Relaxed structures from a DFT study of these cases:
- (1-ethyl-1,4-cyclohexadiene)(ethylbenzene)ruthenium adsorbed on a full inhibitor layer of bis(dimethylamino)dimethylsilane (bound by SiMe2(NMe2)2 → SiC4H12N* + C2H6N*; 1.1 per nm²) on bare TiN(100)
- the reaction Ru(PhEt)(Et-chd) → Ru(PhEt)* + Et-chd* (Ru(PhEt)(Et-chd) = (1-ethyl-1,4-cyclohexadiene)(ethylbenzene)ruthenium) at a full inhibitor layer of bis(dimethylamino)dimethylsilane (bound by SiMe2(NMe2)2 → SiC4H12N* + C2H6N*; 1.1 per nm²) on bare TiN(100)
- the reaction [C2H6N]* + Ru(PhEt)(Et-chd) → [C2H6N]Ru(PhEt)* + Et-chd (Ru(PhEt)(Et-chd) = (1-ethyl-1,4-cyclohexadiene)(ethylbenzene)ruthenium) at a full inhibitor layer of bis(dimethylamino)dimethylsilane (bound by SiMe2(NMe2)2 → SiC4H12N* + C2H6N*; 1.1 per nm²) on bare TiN(100)
- (1-ethyl-1,4-cyclohexadiene)(ethylbenzene)ruthenium adsorbed on a full inhibitor layer of bis(dimethylamino)dimethylsilane (bound by SiMe2(NMe2)2 → SiC4H12N* + C2H6N*; 1.1 per nm²), less one molecule per cell, on bare TiN(100)
- the reaction Ru(PhEt)(Et-chd) → Ru(PhEt)* + Et-chd* (Ru(PhEt)(Et-chd) = (1-ethyl-1,4-cyclohexadiene)(ethylbenzene)ruthenium) at a full inhibitor layer of bis(dimethylamino)dimethylsilane (bound by SiMe2(NMe2)2 → SiC4H12N* + C2H6N*; 1.1 per nm²), less one molecule per cell, on bare TiN(100)
- the reaction [C2H6N]* + Ru(PhEt)(Et-chd) → [C2H6N]Ru(PhEt)* + Et-chd (Ru(PhEt)(Et-chd) = (1-ethyl-1,4-cyclohexadiene)(ethylbenzene)ruthenium) at a full inhibitor layer of bis(dimethylamino)dimethylsilane (bound by SiMe2(NMe2)2 → SiC4H12N* + C2H6N*; 1.1 per nm²), less one molecule per cell, on bare TiN(100)

They can include metastable forms and reference structures, such as a clean host or a free molecule. Learned potentials proposed many of the starting structures, and made any amorphous part.

A slab (C28H58N84RuSi2Ti80), relaxed in r2SCAN+rVV10 with the first 80 atoms held:
253
Lattice="13.3585 0 0 0 13.3585 0 0 0 30" pbc="T T F"
N 0 0 6
N 6.679 0 6
Ti 4.676 0.668 6
Ti 11.355 0.668 6
N 2.672 1.336 6
N 9.351 1.336 6
Ti 0.668 2.004 6
Ti 7.347 2.004 6
N 5.343 2.672 6
N 12.023 2.672 6
Ti 3.34 3.34 6
Ti 10.019 3.34 6
N 1.336 4.008 6
N 8.015 4.008 6
Ti 6.011 4.676 6
Ti 12.691 4.676 6
N 4.008 5.343 6
N 10.687 5.343 6
Ti 2.004 6.011 6
Ti 8.683 6.011 6
N 0 6.679 6
N 6.679 6.679 6
Ti 4.676 7.347 6
Ti 11.355 7.347 6
N 2.672 8.015 6
N 9.351 8.015 6
Ti 0.668 8.683 6
Ti 7.347 8.683 6
N 5.343 9.351 6
N 12.023 9.351 6
Ti 3.34 10.019 6
Ti 10.019 10.019 6
N 1.336 10.687 6
N 8.015 10.687 6
Ti 6.011 11.355 6
Ti 12.691 11.355 6
N 4.008 12.023 6
N 10.687 12.023 6
Ti 2.004 12.691 6
Ti 8.683 12.691 6
Ti 0 0 8.112
Ti 6.679 0 8.112
N 4.676 0.668 8.112
N 11.355 0.668 8.112
Ti 2.672 1.336 8.112
Ti 9.351 1.336 8.112
N 0.668 2.004 8.112
N 7.347 2.004 8.112
Ti 5.343 2.672 8.112
Ti 12.023 2.672 8.112
N 3.34 3.34 8.112
N 10.019 3.34 8.112
Ti 1.336 4.008 8.112
Ti 8.015 4.008 8.112
N 6.011 4.676 8.112
N 12.691 4.676 8.112
Ti 4.008 5.343 8.112
Ti 10.687 5.343 8.112
N 2.004 6.011 8.112
N 8.683 6.011 8.112
Ti 0 6.679 8.112
Ti 6.679 6.679 8.112
N 4.676 7.347 8.112
N 11.355 7.347 8.112
Ti 2.672 8.015 8.112
Ti 9.351 8.015 8.112
N 0.668 8.683 8.112
N 7.347 8.683 8.112
Ti 5.343 9.351 8.112
Ti 12.023 9.351 8.112
N 3.34 10.019 8.112
N 10.019 10.019 8.112
Ti 1.336 10.687 8.112
Ti 8.015 10.687 8.112
N 6.011 11.355 8.112
N 12.691 11.355 8.112
Ti 4.008 12.023 8.112
Ti 10.687 12.023 8.112
N 2.004 12.691 8.112
N 8.683 12.691 8.112
Ti 4.69 0.666 10.219
Ti 11.392 0.655 10.208
N 9.366 1.336 10.228
Ti 0.676 1.991 10.225
Ti 7.342 1.985 10.215
N 12.025 2.672 10.236
Ti 3.33 3.33 10.233
Ti 10.025 3.358 10.226
N 8.012 4.009 10.227
Ti 5.993 4.674 10.225
Ti 12.677 4.693 10.237
N 10.689 5.344 10.239
Ti 2.005 5.998 10.221
Ti 8.71 6.02 10.22
N 0.002 6.682 10.234
N 6.678 6.68 10.235
Ti 11.349 7.332 10.221
Ti 4.672 7.373 10.196
N 2.667 8.021 10.232
N 9.34 8.019 10.231
Ti 0.656 8.681 10.225
Ti 7.313 8.696 10.222
N 12.023 9.357 10.235
Ti 3.377 10.024 10.222
Ti 10.025 10.006 10.219
N 1.344 10.687 10.234
N 8.018 10.685 10.229
Ti 6.009 11.353 10.221
Ti 12.699 11.38 10.198
N 4.003 12.032 10.247
N 10.683 12.023 10.231
Ti 1.974 12.705 10.213
Ti 8.664 12.696 10.214
N 6.677 13.353 10.229
N 0.001 0.002 10.254
N 2.681 1.33 10.277
N 5.345 2.667 10.25
N 1.33 4.005 10.268
N 4.005 5.348 10.259
N 5.34 9.354 10.255
Ti 9.364 1.363 12.21
Ti 12.036 2.651 12.221
N 3.389 3.309 12.231
Ti 8.015 4.013 12.207
Ti 0.079 6.683 12.233
Ti 6.67 6.659 12.219
Ti 2.674 8.056 12.22
Ti 9.268 8.06 12.219
Ti 12.043 9.433 12.215
Ti 1.325 10.69 12.216
Ti 8.017 10.679 12.215
Ti 3.987 11.951 12.235
Ti 10.664 12.028 12.214
N 11.347 0.665 12.35
Ti 2.572 1.343 12.321
N 0.632 1.988 12.34
Ti 5.423 2.757 12.254
Ti 10.611 5.239 12.315
Ti 3.988 5.373 12.307
N 8.669 6.024 12.348
N 1.988 6.066 12.349
N 4.662 7.324 12.326
N 12.677 11.337 12.336
N 6.012 11.359 12.33
Ti 6.809 13.316 12.294
N 7.363 2.005 12.364
N 10.014 3.319 12.401
Ti 1.315 4.026 12.383
N 6.02 4.688 12.392
N 12.694 4.681 12.396
N 0.66 8.7 12.384
N 7.345 8.682 12.387
N 3.334 10.038 12.356
N 10.019 10.022 12.378
N 2.013 12.698 12.37
N 8.714 12.682 12.366
Ti 5.352 9.344 12.506
Ti 13.334 13.323 12.541
N 4.71 0.671 12.741
N 11.346 7.369 12.682
Ru 2.918 3.511 14.135
Si 5.1 0.639 14.444
Si 11.273 7.11 14.393
N 5.171 9.178 14.508
N 13.273 13.153 14.531
H 3.074 9.221 14.63
N 6.754 13.268 14.595
N 10.535 5.49 14.654
H 0.423 6.662 14.684
H 1.29 11.571 14.668
H 7.871 1.709 14.755
H 6.11 2.934 14.81
H 12.256 4.287 14.803
H 8.553 6.245 14.803
H 9.196 8.498 14.799
H 6.06 11.265 14.819
H 8.8 0.208 14.938
H 11.923 1.354 14.915
H 7.822 11.482 14.891
H 3.807 7.629 14.98
H 7.212 9.126 14.977
H 3.871 11.886 15.001
H 8.718 4.508 15.072
H 0.632 4.641 15.094
C 3.935 8.726 15.092
C 7.849 0.703 15.17
C 9.189 5.485 15.248
C 12.96 7.169 15.208
H 6.396 7.567 15.169
H 10.661 9.35 15.249
H 12.988 11.142 15.159
C 6.852 11.922 15.169
C 0.388 11.953 15.167
C 12.231 0.389 15.327
C 5.374 2.281 15.291
H 10.749 3.501 15.271
C 11.313 4.438 15.32
H 13.266 8.213 15.32
C 10.184 8.365 15.253
C 6.273 8.665 15.282
H 2.893 13.332 15.311
C 3.902 12.917 15.381
H 11.32 13.114 15.374
H 4.471 2.876 15.462
C 1.514 4.207 15.542
H 0.801 2.151 15.638
H 2.638 6.057 15.611
H 5.811 5.306 15.765
C 1.541 2.857 15.999
C 2.595 5.033 15.966
H 12.91 6.713 16.202
H 3.888 8.935 16.174
H 0.664 12.124 16.22
H 7.766 0.77 16.263
H 5.763 2.063 16.295
H 9.236 5.648 16.331
H 10.007 8.061 16.29
H 6.827 11.964 16.268
H 12.554 0.552 16.369
H 11.507 4.671 16.376
H 6.137 8.848 16.362
H 4.178 12.851 16.439
C 5.887 5.303 16.856
C 3.445 4.66 17.027
C 2.383 2.493 17.062
H 6.625 6.054 17.15
H 6.255 4.322 17.161
H 4.235 6.628 17.247
H 2.328 1.481 17.451
C 4.523 5.6 17.489
C 3.282 3.402 17.617
H 11.454 8.917 18.013
H 0.325 7.829 18.079
H 0.691 5.322 18.187
H 9.503 4.954 18.413
H 3.907 3.114 18.456
H 4.613 5.538 18.578
H 9.039 9.044 18.76
C 9.651 8.154 18.873
C 11.133 8.347 18.898
C 0.887 5.982 19.035
H 1.95 6.224 19.013
H 7.983 6.895 18.981
C 9.067 6.965 18.993
C 11.919 7.069 18.979
C 0.052 7.249 18.971
H 11.919 4.981 19.142
C 11.316 5.882 19.08
C 9.833 5.693 19.158
H 11.409 8.997 19.743
H 0.31 7.905 19.813
H 0.692 5.421 19.951
H 9.571 5.228 20.12

A slab (C12H36N84Si2Ti80), relaxed in r2SCAN+rVV10 with the first 80 atoms held:
214
Lattice="13.3585 0 0 0 13.3585 0 0 0 25" pbc="T T F"
N 0 0 6
N 6.679 0 6
Ti 4.676 0.668 6
Ti 11.355 0.668 6
N 2.672 1.336 6
N 9.351 1.336 6
Ti 0.668 2.004 6
Ti 7.347 2.004 6
N 5.343 2.672 6
N 12.023 2.672 6
Ti 3.34 3.34 6
Ti 10.019 3.34 6
N 1.336 4.008 6
N 8.015 4.008 6
Ti 6.011 4.676 6
Ti 12.691 4.676 6
N 4.008 5.343 6
N 10.687 5.343 6
Ti 2.004 6.011 6
Ti 8.683 6.011 6
N 0 6.679 6
N 6.679 6.679 6
Ti 4.676 7.347 6
Ti 11.355 7.347 6
N 2.672 8.015 6
N 9.351 8.015 6
Ti 0.668 8.683 6
Ti 7.347 8.683 6
N 5.343 9.351 6
N 12.023 9.351 6
Ti 3.34 10.019 6
Ti 10.019 10.019 6
N 1.336 10.687 6
N 8.015 10.687 6
Ti 6.011 11.355 6
Ti 12.691 11.355 6
N 4.008 12.023 6
N 10.687 12.023 6
Ti 2.004 12.691 6
Ti 8.683 12.691 6
Ti 0 0 8.112
Ti 6.679 0 8.112
N 4.676 0.668 8.112
N 11.355 0.668 8.112
Ti 2.672 1.336 8.112
Ti 9.351 1.336 8.112
N 0.668 2.004 8.112
N 7.347 2.004 8.112
Ti 5.343 2.672 8.112
Ti 12.023 2.672 8.112
N 3.34 3.34 8.112
N 10.019 3.34 8.112
Ti 1.336 4.008 8.112
Ti 8.015 4.008 8.112
N 6.011 4.676 8.112
N 12.691 4.676 8.112
Ti 4.008 5.343 8.112
Ti 10.687 5.343 8.112
N 2.004 6.011 8.112
N 8.683 6.011 8.112
Ti 0 6.679 8.112
Ti 6.679 6.679 8.112
N 4.676 7.347 8.112
N 11.355 7.347 8.112
Ti 2.672 8.015 8.112
Ti 9.351 8.015 8.112
N 0.668 8.683 8.112
N 7.347 8.683 8.112
Ti 5.343 9.351 8.112
Ti 12.023 9.351 8.112
N 3.34 10.019 8.112
N 10.019 10.019 8.112
Ti 1.336 10.687 8.112
Ti 8.015 10.687 8.112
N 6.011 11.355 8.112
N 12.691 11.355 8.112
Ti 4.008 12.023 8.112
Ti 10.687 12.023 8.112
N 2.004 12.691 8.112
N 8.683 12.691 8.112
Ti 4.692 0.66 10.226
Ti 11.387 0.658 10.206
N 2.676 1.332 10.238
N 9.36 1.338 10.237
Ti 0.658 1.973 10.215
Ti 7.329 1.99 10.228
N 5.341 2.668 10.233
N 12.023 2.673 10.235
Ti 3.345 3.325 10.219
Ti 10.023 3.356 10.229
N 1.331 4.002 10.238
N 8.013 4.008 10.231
Ti 6.007 4.671 10.218
Ti 12.671 4.695 10.238
N 4.006 5.35 10.234
N 10.687 5.345 10.239
Ti 2 6.019 10.222
Ti 8.712 6.017 10.23
N -0.001 6.68 10.233
N 6.681 6.679 10.236
Ti 11.355 7.332 10.212
Ti 4.679 7.373 10.199
N 2.671 8.02 10.23
N 9.344 8.019 10.237
Ti 0.656 8.675 10.223
Ti 7.316 8.697 10.224
N 12.025 9.357 10.239
Ti 3.379 10.013 10.224
Ti 10.026 10.008 10.22
N 1.343 10.683 10.235
N 8.018 10.687 10.235
Ti 6.008 11.352 10.23
Ti 12.7 11.386 10.209
N 4.003 12.025 10.24
N 10.681 12.025 10.237
Ti 1.982 12.703 10.214
Ti 8.661 12.699 10.226
N 6.678 13.354 10.24
N 0.001 0 10.253
N 5.345 9.354 10.256
Ti 2.582 1.365 12.224
Ti 9.364 1.365 12.22
Ti 12.049 2.654 12.224
Ti 5.36 2.768 12.231
Ti 1.344 4.012 12.215
Ti 8.009 4.008 12.215
Ti 3.98 5.35 12.22
Ti 0.1 6.657 12.238
Ti 6.668 6.656 12.221
Ti 2.683 8.037 12.224
Ti 9.27 8.055 12.224
Ti 12.046 9.436 12.218
Ti 1.328 10.685 12.212
Ti 8.017 10.685 12.223
Ti 3.98 11.931 12.23
Ti 10.666 12.035 12.224
N 11.348 0.671 12.349
Ti 10.639 5.231 12.316
N 4.67 7.325 12.319
N 6.011 11.362 12.348
N 2.017 12.681 12.336
Ti 6.803 13.34 12.309
N 0.668 2.011 12.371
N 7.345 2.013 12.369
N 3.334 3.337 12.382
N 10.018 3.32 12.402
N 6.005 4.685 12.398
N 12.699 4.678 12.379
N 2.014 6.017 12.397
N 8.677 6.02 12.368
N 0.665 8.691 12.382
N 7.35 8.679 12.387
N 3.332 10.021 12.36
N 10.022 10.02 12.385
N 12.683 11.345 12.361
N 8.707 12.693 12.394
Ti 5.36 9.332 12.519
Ti 0 13.328 12.529
N 4.656 0.677 12.67
N 11.361 7.374 12.698
Si 4.903 0.562 14.383
Si 11.356 7.097 14.402
N 5.213 9.161 14.521
N 0.012 13.289 14.519
N 6.603 0.053 14.647
H 3.117 9.09 14.637
N 10.687 5.453 14.67
H 0.485 6.524 14.696
H 12.87 1.936 14.79
H 5.216 3.05 14.835
H 0.812 11.364 14.783
H 3.878 11.629 14.772
H 7.389 2.009 14.852
H 12.546 4.467 14.863
H 8.671 6.08 14.856
H 6.148 11.346 14.859
H 9.26 8.384 14.959
H 7.261 9.213 14.958
H 8.557 0.698 15.074
H 11.12 3.457 15.14
H 8.948 4.351 15.094
H 3.929 7.559 15.076
C 4.002 8.666 15.127
H 7.862 11.779 15.054
H 2.736 12.955 15.073
H 3.596 2.49 15.219
C 13.073 7.149 15.168
H 0.092 8.174 15.166
C 3.781 12.649 15.173
C 7.523 1.013 15.268
C 12.743 0.969 15.289
C 4.652 2.206 15.252
C 11.552 4.45 15.303
C 9.357 5.353 15.283
H 6.5 7.65 15.296
C 10.288 8.322 15.331
C 6.341 8.751 15.317
H 10.71 9.328 15.256
C 0.131 12.073 15.275
C 6.83 12.094 15.26
H 11.654 0.809 15.429
H 12.523 11.546 15.402
H 13.012 6.809 16.207
H 3.936 8.935 16.194
H 4.018 12.562 16.239
H 13.185 1.061 16.294
H 4.952 2.119 16.301
H 0.534 12.257 16.284
H 7.384 1.05 16.356
H 11.63 4.61 16.387
H 9.407 5.494 16.371
H 10.226 8.053 16.39
H 6.213 9.022 16.379
H 6.71 12.14 16.351

A slab (C20H46N84RuSi2Ti80), relaxed in r2SCAN+rVV10 with the first 80 atoms held:
233
Lattice="13.3585 0 0 0 13.3585 0 0 0 30" pbc="T T F"
N 0 0 6
N 6.679 0 6
Ti 4.676 0.668 6
Ti 11.355 0.668 6
N 2.672 1.336 6
N 9.351 1.336 6
Ti 0.668 2.004 6
Ti 7.347 2.004 6
N 5.343 2.672 6
N 12.023 2.672 6
Ti 3.34 3.34 6
Ti 10.019 3.34 6
N 1.336 4.008 6
N 8.015 4.008 6
Ti 6.011 4.676 6
Ti 12.691 4.676 6
N 4.008 5.343 6
N 10.687 5.343 6
Ti 2.004 6.011 6
Ti 8.683 6.011 6
N 0 6.679 6
N 6.679 6.679 6
Ti 4.676 7.347 6
Ti 11.355 7.347 6
N 2.672 8.015 6
N 9.351 8.015 6
Ti 0.668 8.683 6
Ti 7.347 8.683 6
N 5.343 9.351 6
N 12.023 9.351 6
Ti 3.34 10.019 6
Ti 10.019 10.019 6
N 1.336 10.687 6
N 8.015 10.687 6
Ti 6.011 11.355 6
Ti 12.691 11.355 6
N 4.008 12.023 6
N 10.687 12.023 6
Ti 2.004 12.691 6
Ti 8.683 12.691 6
Ti 0 0 8.112
Ti 6.679 0 8.112
N 4.676 0.668 8.112
N 11.355 0.668 8.112
Ti 2.672 1.336 8.112
Ti 9.351 1.336 8.112
N 0.668 2.004 8.112
N 7.347 2.004 8.112
Ti 5.343 2.672 8.112
Ti 12.023 2.672 8.112
N 3.34 3.34 8.112
N 10.019 3.34 8.112
Ti 1.336 4.008 8.112
Ti 8.015 4.008 8.112
N 6.011 4.676 8.112
N 12.691 4.676 8.112
Ti 4.008 5.343 8.112
Ti 10.687 5.343 8.112
N 2.004 6.011 8.112
N 8.683 6.011 8.112
Ti 0 6.679 8.112
Ti 6.679 6.679 8.112
N 4.676 7.347 8.112
N 11.355 7.347 8.112
Ti 2.672 8.015 8.112
Ti 9.351 8.015 8.112
N 0.668 8.683 8.112
N 7.347 8.683 8.112
Ti 5.343 9.351 8.112
Ti 12.023 9.351 8.112
N 3.34 10.019 8.112
N 10.019 10.019 8.112
Ti 1.336 10.687 8.112
Ti 8.015 10.687 8.112
N 6.011 11.355 8.112
N 12.691 11.355 8.112
Ti 4.008 12.023 8.112
Ti 10.687 12.023 8.112
N 2.004 12.691 8.112
N 8.683 12.691 8.112
Ti 4.693 0.663 10.154
Ti 11.392 0.671 10.209
N 9.36 1.34 10.224
Ti 7.33 1.988 10.224
N 5.34 2.662 10.245
Ti 3.336 3.314 10.232
Ti 10.023 3.361 10.219
N 8.01 4.008 10.225
Ti 6.001 4.666 10.221
Ti 12.682 4.686 10.249
N 4.004 5.345 10.238
N 10.686 5.347 10.233
Ti 1.995 6.003 10.238
Ti 8.702 6.023 10.215
N 0.001 6.677 10.24
N 6.674 6.679 10.232
Ti 11.354 7.332 10.228
Ti 4.676 7.376 10.198
N 2.67 8.017 10.233
N 9.341 8.021 10.226
Ti 0.66 8.674 10.225
Ti 7.311 8.698 10.222
N 12.026 9.357 10.235
Ti 3.378 10.018 10.222
Ti 10.023 10.007 10.217
N 1.349 10.689 10.235
N 8.018 10.686 10.226
Ti 6.01 11.351 10.222
Ti 12.703 11.379 10.193
N 10.687 12.028 10.224
Ti 1.991 12.718 10.231
Ti 8.667 12.697 10.21
N 6.677 13.353 10.225
N 0.007 0.003 10.261
N 2.682 1.331 10.284
Ti 0.671 1.985 10.259
N 12.03 2.678 10.26
N 1.331 3.997 10.276
N 5.342 9.356 10.254
N 4.009 12.031 10.253
Ti 9.364 1.365 12.203
Ti 8.009 4.008 12.205
Ti 3.987 5.351 12.219
Ti 0.089 6.653 12.247
Ti 6.662 6.659 12.216
Ti 2.679 8.031 12.228
Ti 9.263 8.07 12.209
Ti 12.05 9.438 12.208
Ti 1.34 10.693 12.211
Ti 8.018 10.683 12.212
Ti 4 11.954 12.244
Ti 10.664 12.03 12.205
N 11.339 0.672 12.318
Ti 2.647 1.324 12.328
Ti 11.999 2.696 12.278
Ti 5.375 2.76 12.252
Ti 1.35 4.021 12.325
Ti 10.61 5.255 12.308
N 8.66 6.029 12.333
N 4.669 7.329 12.319
N 12.683 11.343 12.331
N 6.019 11.362 12.335
Ti 6.822 13.321 12.286
N 0.669 2.002 12.357
N 7.352 2.007 12.363
N 3.361 3.333 12.37
N 10.006 3.329 12.402
N 6.008 4.683 12.391
N 12.677 4.697 12.38
N 2.015 6.024 12.409
N 0.663 8.697 12.384
N 7.342 8.683 12.388
N 3.338 10.034 12.352
N 10.024 10.025 12.372
N 2.032 12.667 12.362
N 8.72 12.689 12.351
Ti 13.34 0.01 12.485
Ti 5.35 9.343 12.511
N 11.341 7.383 12.65
N 4.723 0.671 12.864
Ru 0.666 1.771 14.416
Si 11.25 7.149 14.362
Si 5.274 0.639 14.515
H 2.428 4.32 14.545
N 5.145 9.163 14.517
N 13.091 13.206 14.544
H 8.134 1.647 14.648
N 10.495 5.546 14.614
N 6.916 13.266 14.61
H 4.946 3.171 14.731
H 0.334 6.528 14.736
H 3.063 9.394 14.68
H 11.199 0.724 14.812
H 12.298 4.461 14.849
H 8.512 6.29 14.804
H 9.19 8.568 14.818
H 6.24 11.247 14.809
H 8.002 11.479 14.819
H 1.484 12.059 14.764
H 11.2 12.293 14.812
H 8.97 0.112 14.933
H 3.634 7.716 14.916
H 8.687 4.543 15.001
H 7.176 8.905 14.957
H 13.318 11.163 14.985
C 8.053 0.675 15.133
H 3.34 2.088 15.12
H 10.827 3.535 15.131
C 1.789 3.663 15.135
H 13.335 8.209 15.149
C 3.876 8.79 15.092
C 7.039 11.903 15.147
C 11.756 13.203 15.124
C 5.526 2.381 15.224
H 6.571 2.686 15.189
C 9.155 5.514 15.211
C 12.934 7.192 15.173
H 6.208 7.429 15.152
C 10.193 8.43 15.233
H 10.679 9.409 15.196
H 4.295 11.823 15.16
C 0.475 12.121 15.172
C 11.301 4.513 15.273
C 6.2 8.537 15.274
H 3.129 13.134 15.325
C 2.365 2.375 15.461
C 4.168 12.861 15.495
H 7.981 0.825 16.218
C 1.045 4.297 16.233
H 12.843 6.879 16.217
H 3.865 8.923 16.185
H 7.056 11.913 16.246
H 11.792 13.174 16.221
C 1.588 1.535 16.295
H 5.212 2.409 16.272
H 11.376 4.704 16.347
H 9.21 5.623 16.302
H 10.065 8.147 16.283
H 0.542 12.245 16.262
H 6.096 8.723 16.355
H 1.199 5.345 16.466
H 1.929 0.566 16.627
C 0.29 2.074 16.606
H 4.366 12.876 16.571
C 0.275 3.496 16.987
H 12.95 1.418 17.119
H 11.902 3.514 18.233
C 12.927 3.909 18.24
H 12.848 5.001 18.277
H 0.377 2.318 19.481
C 0.277 3.405 19.501
H 1.28 3.829 19.569
H 13.083 3.678 20.403

A slab (C22H40N82RuSiTi80), relaxed in r2SCAN+rVV10 with the first 80 atoms held:
226
Lattice="13.3585 0 0 0 13.3585 0 0 0 27.5" pbc="T T F"
N 0 0 6
N 6.679 0 6
Ti 4.676 0.668 6
Ti 11.355 0.668 6
N 2.672 1.336 6
N 9.351 1.336 6
Ti 0.668 2.004 6
Ti 7.347 2.004 6
N 5.343 2.672 6
N 12.023 2.672 6
Ti 3.34 3.34 6
Ti 10.019 3.34 6
N 1.336 4.008 6
N 8.015 4.008 6
Ti 6.011 4.676 6
Ti 12.691 4.676 6
N 4.008 5.343 6
N 10.687 5.343 6
Ti 2.004 6.011 6
Ti 8.683 6.011 6
N 0 6.679 6
N 6.679 6.679 6
Ti 4.676 7.347 6
Ti 11.355 7.347 6
N 2.672 8.015 6
N 9.351 8.015 6
Ti 0.668 8.683 6
Ti 7.347 8.683 6
N 5.343 9.351 6
N 12.023 9.351 6
Ti 3.34 10.019 6
Ti 10.019 10.019 6
N 1.336 10.687 6
N 8.015 10.687 6
Ti 6.011 11.355 6
Ti 12.691 11.355 6
N 4.008 12.023 6
N 10.687 12.023 6
Ti 2.004 12.691 6
Ti 8.683 12.691 6
Ti 0 0 8.112
Ti 6.679 0 8.112
N 4.676 0.668 8.112
N 11.355 0.668 8.112
Ti 2.672 1.336 8.112
Ti 9.351 1.336 8.112
N 0.668 2.004 8.112
N 7.347 2.004 8.112
Ti 5.343 2.672 8.112
Ti 12.023 2.672 8.112
N 3.34 3.34 8.112
N 10.019 3.34 8.112
Ti 1.336 4.008 8.112
Ti 8.015 4.008 8.112
N 6.011 4.676 8.112
N 12.691 4.676 8.112
Ti 4.008 5.343 8.112
Ti 10.687 5.343 8.112
N 2.004 6.011 8.112
N 8.683 6.011 8.112
Ti 0 6.679 8.112
Ti 6.679 6.679 8.112
N 4.676 7.347 8.112
N 11.355 7.347 8.112
Ti 2.672 8.015 8.112
Ti 9.351 8.015 8.112
N 0.668 8.683 8.112
N 7.347 8.683 8.112
Ti 5.343 9.351 8.112
Ti 12.023 9.351 8.112
N 3.34 10.019 8.112
N 10.019 10.019 8.112
Ti 1.336 10.687 8.112
Ti 8.015 10.687 8.112
N 6.011 11.355 8.112
N 12.691 11.355 8.112
Ti 4.008 12.023 8.112
Ti 10.687 12.023 8.112
N 2.004 12.691 8.112
N 8.683 12.691 8.112
N 0 0.002 10.24
Ti 4.699 0.666 10.217
Ti 11.357 0.662 10.205
N 2.675 1.33 10.243
N 9.358 1.341 10.23
Ti 0.665 2.022 10.233
Ti 7.34 1.99 10.23
N 5.342 2.669 10.233
Ti 3.334 3.327 10.218
Ti 10.037 3.355 10.217
N 8.019 4.01 10.227
Ti 6.004 4.666 10.23
Ti 12.69 4.685 10.238
N 4.001 5.351 10.234
Ti 1.986 5.997 10.228
Ti 8.693 6.02 10.203
N 6.678 6.68 10.234
Ti 11.365 7.331 10.224
Ti 4.678 7.376 10.203
N 2.667 8.012 10.238
N 9.344 8.022 10.232
Ti 0.667 8.688 10.213
Ti 7.306 8.7 10.215
N 12.022 9.349 10.236
Ti 3.375 10.014 10.228
Ti 10.022 10.018 10.215
N 1.343 10.684 10.238
N 8.015 10.685 10.235
Ti 6.003 11.351 10.238
Ti 12.69 11.355 10.21
N 4.01 12.027 10.243
N 10.684 12.023 10.234
Ti 2.008 12.689 10.232
Ti 8.663 12.695 10.229
N 6.68 13.351 10.237
N 12.024 2.677 10.267
N 1.327 4.009 10.263
N 10.691 5.346 10.256
N 0.001 6.678 10.275
N 5.342 9.354 10.259
Ti 9.367 1.349 12.215
Ti 2.591 1.355 12.229
Ti 5.382 2.765 12.239
Ti 8.033 4.014 12.209
Ti 3.993 5.352 12.212
Ti 6.672 6.669 12.219
Ti 2.678 8.027 12.23
Ti 9.345 8.029 12.209
Ti 12.019 9.36 12.228
Ti 1.313 10.69 12.225
Ti 8.017 10.671 12.223
Ti 3.975 11.938 12.239
Ti 10.68 12.023 12.226
Ti 13.352 13.342 12.231
Ti 12.015 2.644 12.306
N 3.354 3.328 12.332
N 10.015 3.333 12.323
N 12.681 4.682 12.32
Ti 10.669 5.367 12.328
N 8.673 6.02 12.344
Ti 0.012 6.705 12.327
N 4.667 7.326 12.322
N 11.341 7.375 12.343
N 6.015 11.357 12.347
Ti 6.809 13.336 12.309
N 11.356 0.667 12.392
N 0.67 1.98 12.381
N 7.358 2.014 12.367
Ti 1.31 4.015 12.366
N 6.013 4.689 12.395
N 2.016 6.029 12.362
N 0.662 8.688 12.398
N 7.352 8.679 12.36
N 3.332 10.021 12.373
N 10.019 10.016 12.385
N 12.686 11.354 12.387
N 2.003 12.688 12.393
N 8.711 12.682 12.39
Ti 5.359 9.33 12.546
N 4.671 0.672 12.701
H 2.198 4.073 14.049
H 9.982 6.212 14.296
Si 5.015 0.675 14.405
Ru 12.673 4.74 14.413
H 9.294 3.764 14.478
N 5.281 9.14 14.527
N 6.682 0.043 14.631
H 5.586 3.172 14.575
H 3.185 9.083 14.683
H 7.616 1.937 14.827
C 1.387 4.053 14.816
C 10.59 5.478 14.836
H 11.821 7.914 14.812
H 6.11 11.36 14.848
H 1.518 6.231 14.923
H 7.352 9.147 14.903
H 8.691 0.536 14.999
H 7.842 11.695 15.022
H 3.908 11.861 14.99
C 5.013 2.408 15.125
C 7.691 0.929 15.227
H 1.666 1.915 15.171
H 11.163 2.261 15.245
H 3.998 2.788 15.247
H 4 7.567 15.162
C 4.076 8.673 15.172
C 6.834 12.072 15.24
H 2.816 13.225 15.234
C 9.93 4.179 15.26
C 6.426 8.742 15.314
C 3.854 12.902 15.338
H 6.543 7.639 15.353
C 11.146 3.318 15.5
C 1.23 5.34 15.474
C 1.595 2.888 15.657
C 11.531 6.029 15.762
C 11.768 7.512 15.83
H 5.476 2.382 16.117
H 9.693 8.082 16.129
H 9.314 4.288 16.169
H 4.035 8.98 16.229
H 7.592 0.966 16.32
H 12.739 7.706 16.299
H 6.733 12.126 16.332
C 12.042 3.862 16.415
H 6.336 9.079 16.359
H 4.102 12.884 16.404
C 10.664 8.233 16.609
H 10.853 9.308 16.66
H 12.81 3.256 16.866
C 1.412 5.39 16.89
C 1.714 2.974 17.011
C 11.676 5.197 17.017
H 1.782 0.858 17.26
H 1.398 6.359 17.381
C 1.647 4.267 17.63
H 10.755 5.166 17.625
H 12.478 5.571 17.65
H 10.59 7.856 17.632
H 4.071 1.694 17.857
C 1.902 1.756 17.873
H 1.108 1.724 18.629
C 3.256 1.72 18.583
H 1.785 4.345 18.704
H 3.341 0.84 19.224
H 3.401 2.603 19.206
